Relaxed structures: R-3m LaSb5O12(10-14) on Fm-3m NaBr(110)

1 cell of LaSb5O12(10-14) on 3 of NaBr(110), with [1-210] along [1-1-2]; the film is strained by +1.7% and −1.0% in the plane and −0.2% along its normal. The learned potential PET-MAD placed the film on the substrate, for up to three pairs of terminations. DFT then relaxed up to 6 Å on each side of the interface, with the rest of the substrate held and the rest of the film rigid, and the same atoms of each slab alone.

The interface (27 Br, 6 La, 27 Na, 72 O and 30 Sb atoms), relaxed in r2SCAN+rVV10:
162
Lattice="4.165 5.8901 0 -8.3299 5.8901 0 0 0 53.76" pbc="T T F"
Br -4.158 2.943 7.058
Br 0.007 2.943 7.058
Br -4.158 8.834 7.058
Na -4.169 5.89 7.286
Na -0.004 5.89 7.286
Na 4.161 5.89 7.286
Na -2.075 2.946 9.09
Na -6.24 8.836 9.09
Na -2.075 8.836 9.09
Br -6.249 5.889 9.218
Br -2.084 5.889 9.218
Br 2.081 5.889 9.218
Br -4.164 2.944 11.251
Br 0.001 2.944 11.251
Na -4.168 5.889 11.302
Na -0.003 5.889 11.302
Na 4.162 5.889 11.302
Br -4.164 8.834 11.251
Na -2.083 2.945 13.354
Na 2.082 2.945 13.354
Br -6.247 5.89 13.354
Br -2.083 5.89 13.354
Br 2.083 5.89 13.354
Na -2.083 8.835 13.354
Na 0 0 15.437
Br -4.165 2.945 15.437
Br 0 2.945 15.437
Na -4.165 5.89 15.437
Na 0 5.89 15.437
Br -4.165 8.835 15.437
Na -2.083 2.945 17.519
Na 2.082 2.945 17.519
Br -6.247 5.89 17.519
Br -2.083 5.89 17.519
Br 2.083 5.89 17.519
Na -2.083 8.835 17.519
Br -4.138 2.971 19.508
Na -8.316 5.906 19.523
Br 0.016 2.97 19.639
Na -0.062 5.936 19.571
Br -4.172 8.797 19.656
Na -4.1 5.851 19.802
Br 2.038 5.79 21.465
Na -2.085 8.906 21.574
Na -1.884 2.865 21.746
Br -6.396 6.013 21.72
Na -6.21 8.828 21.764
Br -1.812 6.064 21.967
Br -4.125 3.542 23.193
Na 3.934 5.724 23.454
O -1.269 1.755 23.93
Na 0.535 6.873 23.935
Br -4.207 8.763 24.367
Br 0.785 4.147 24.609
Na -3.228 5.833 24.57
Sb -1.352 2.756 25.486
O -4.794 4.538 25.998
Sb -6.483 5.466 25.982
O 1.028 7.97 26.05
O -2.066 4.42 26.187
O -0.141 2.27 26.929
Sb -3.634 3.575 27.24
O 2.484 5.845 27.326
O -5.825 6.764 27.284
La -5.761 9.485 27.324
O -3.267 10.255 27.277
O -3.675 7.877 28.208
O -0.95 8.72 28.331
Sb -0.991 1.304 28.519
O -3.534 5.086 28.505
O -2.463 2.692 28.612
Sb -4.828 6.504 28.996
Sb -2.713 9.389 28.975
O 1.15 4.353 29.338
Sb -0.423 5.566 29.325
O -6.083 7.907 29.556
O -4.491 10.104 29.553
O -5.96 5.064 29.717
La -3.845 3.61 30.678
Sb 2.371 3.593 30.717
O -1.365 4.536 30.707
O 0.327 6.808 30.658
O -2.201 8.557 30.693
O -3.92 6.298 30.752
O -1.781 2.126 31.66
O 0.917 2.959 31.876
O 2.488 5.191 31.874
Sb -3.164 7.524 32.093
O -4.782 8.679 32.077
Sb -0.857 3.682 32.42
Sb 1.227 6.625 32.418
Sb -6.882 5.728 32.744
O -5.262 4.574 32.762
O -2.63 4.407 32.963
O -0.035 8.06 32.963
O 0.073 5.233 33.182
Sb -4.094 3.76 34.134
La 2.151 3.762 34.134
O -6.185 6.983 34.111
O -3.655 10.542 34.112
O -0.369 2.87 34.158
O 2.166 6.428 34.155
O -4.09 8.177 35.092
O -3.986 5.352 35.305
O -1.392 9.009 35.308
Sb -1.309 1.794 35.525
O -2.927 2.949 35.508
Sb -5.248 6.785 35.85
Sb -3.167 9.732 35.851
O 0.759 4.734 36.193
Sb -0.861 5.888 36.176
O -6.509 8.22 36.395
O -4.939 10.458 36.394
O -6.402 5.393 36.614
O -1.8 4.812 37.543
O -0.164 7.144 37.543
La -4.323 3.922 37.566
Sb 1.927 3.921 37.566
O -4.308 6.588 37.587
O -2.678 8.921 37.589
O -2.235 2.447 38.523
O 0.463 3.28 38.739
O 2.034 5.512 38.737
O -5.236 9 38.94
Sb -3.618 7.845 38.956
Sb -1.311 4.003 39.283
Sb 0.773 6.946 39.281
O -5.716 4.895 39.625
Sb -7.336 6.049 39.607
O -3.084 4.728 39.826
O -0.489 8.38 39.826
O -0.381 5.554 40.045
O -0.812 3.197 41.03
Sb -4.546 4.076 40.972
La 1.688 4.1 41.044
O 1.749 6.738 41.003
O -6.659 7.293 41.014
O -4.071 10.808 40.961
O -4.523 8.446 41.997
O -4.439 5.652 42.169
O -1.806 9.31 42.167
Sb -1.723 2.081 42.372
O -3.391 3.191 42.351
Sb -3.575 10.017 42.718
Sb -5.729 7.096 42.754
O 2.984 4.833 43.215
O 0.358 5.073 43.151
O 1.373 2.653 43.348
Sb -1.332 6.148 43.346
O -6.81 5.659 43.505
La -4.536 4.234 44.242
Sb 1.595 4.276 44.524
O -2.447 5.013 44.457
O -4.764 6.826 44.493
O -3.012 9.179 44.451
O -0.595 7.409 44.846
O 1.879 6.026 45.382
O -0.04 3.918 45.64
Sb -4.015 8.131 45.763
O -5.566 9.275 45.817
Sb 0.42 6.715 46.428
O -0.304 4.874 46.694

The strained slab of R-3m LaSb5O12(10-14) alone (6 La, 72 O and 30 Sb atoms), relaxed in r2SCAN+rVV10:
108
Lattice="4.165 5.8901 0 -8.3299 5.8901 0 0 0 35.84" pbc="T T F"
O 0.027 2.992 6.679
Sb -1.119 2.977 8.082
O -2.876 2.188 8.328
O -4.758 4.318 8.332
Sb -6.369 5.386 8.345
O -1.888 4.515 8.934
O 0.019 2.401 9.57
Sb -3.548 3.574 9.649
O -3.236 10.176 9.616
O -5.751 6.687 9.665
O 2.572 5.861 9.776
La 2.54 3.615 9.859
O -3.674 7.855 10.634
O -0.9 8.709 10.749
Sb -0.942 1.303 11.02
O -3.544 5.051 10.966
O -2.484 2.602 11.05
Sb -4.821 6.48 11.417
Sb -2.679 9.361 11.354
O 1.18 4.382 11.786
Sb -0.425 5.578 11.755
O -6.08 7.91 11.953
O -4.476 10.077 11.955
O -5.99 5.061 12.118
La -3.844 3.583 13.095
O -1.348 4.512 13.121
O 0.325 6.801 13.103
O -2.195 8.539 13.097
Sb 2.394 3.582 13.152
O -3.941 6.291 13.191
O -1.762 2.116 14.085
O 0.936 2.948 14.301
O 2.507 5.181 14.299
Sb -3.146 7.513 14.518
O -4.764 8.668 14.502
Sb -0.839 3.671 14.845
Sb 1.245 6.614 14.843
O -5.243 4.563 15.187
Sb -6.863 5.717 15.169
O -2.611 4.396 15.388
O -0.016 8.049 15.388
O 0.091 5.222 15.607
O -6.166 6.972 16.536
O -3.637 10.531 16.537
O -0.35 2.86 16.583
Sb -4.075 3.75 16.559
La 2.17 3.751 16.559
O 2.185 6.417 16.58
O -4.072 8.166 17.517
O -3.968 5.341 17.73
O -1.374 8.999 17.733
Sb -1.29 1.784 17.95
O -2.908 2.938 17.933
Sb -5.229 6.775 18.275
Sb -3.148 9.722 18.276
O 0.777 4.724 18.618
Sb -0.843 5.878 18.601
O -6.49 8.209 18.82
O -4.921 10.447 18.819
O -6.383 5.383 19.039
La -4.304 3.912 19.99
Sb 1.945 3.91 19.991
O -1.781 4.801 19.968
O -4.289 6.577 20.012
O -0.146 7.133 19.968
O -2.66 8.91 20.014
O -2.216 2.437 20.948
O 0.482 3.269 21.164
O 2.053 5.502 21.162
Sb -3.599 7.834 21.381
O -5.218 8.989 21.365
Sb -1.293 3.992 21.708
Sb 0.791 6.935 21.706
O -5.697 4.884 22.049
Sb -7.317 6.038 22.032
O -3.065 4.718 22.251
O -0.47 8.37 22.251
O -0.363 5.543 22.47
Sb -4.528 4.066 23.397
O 1.767 6.727 23.428
O -6.64 7.282 23.439
O -4.052 10.798 23.386
O -0.793 3.186 23.455
La 1.707 4.089 23.469
O -4.505 8.436 24.422
O -4.42 5.641 24.594
O -1.787 9.3 24.593
Sb -1.704 2.071 24.797
O -3.373 3.18 24.776
Sb -3.556 10.006 25.143
Sb -5.71 7.086 25.179
O 3.003 4.822 25.64
O 0.377 5.062 25.576
O 1.392 2.643 25.773
Sb -1.314 6.137 25.771
O -6.791 5.649 25.93
La -4.518 4.223 26.667
Sb 1.614 4.265 26.949
O -2.428 5.003 26.882
O -4.745 6.816 26.918
O -2.994 9.169 26.876
O -0.577 7.399 27.271
O 1.897 6.016 27.807
O -0.022 3.908 28.065
Sb -3.996 8.12 28.188
O -5.547 9.265 28.242
Sb 0.439 6.704 28.853
O -0.285 4.863 29.119
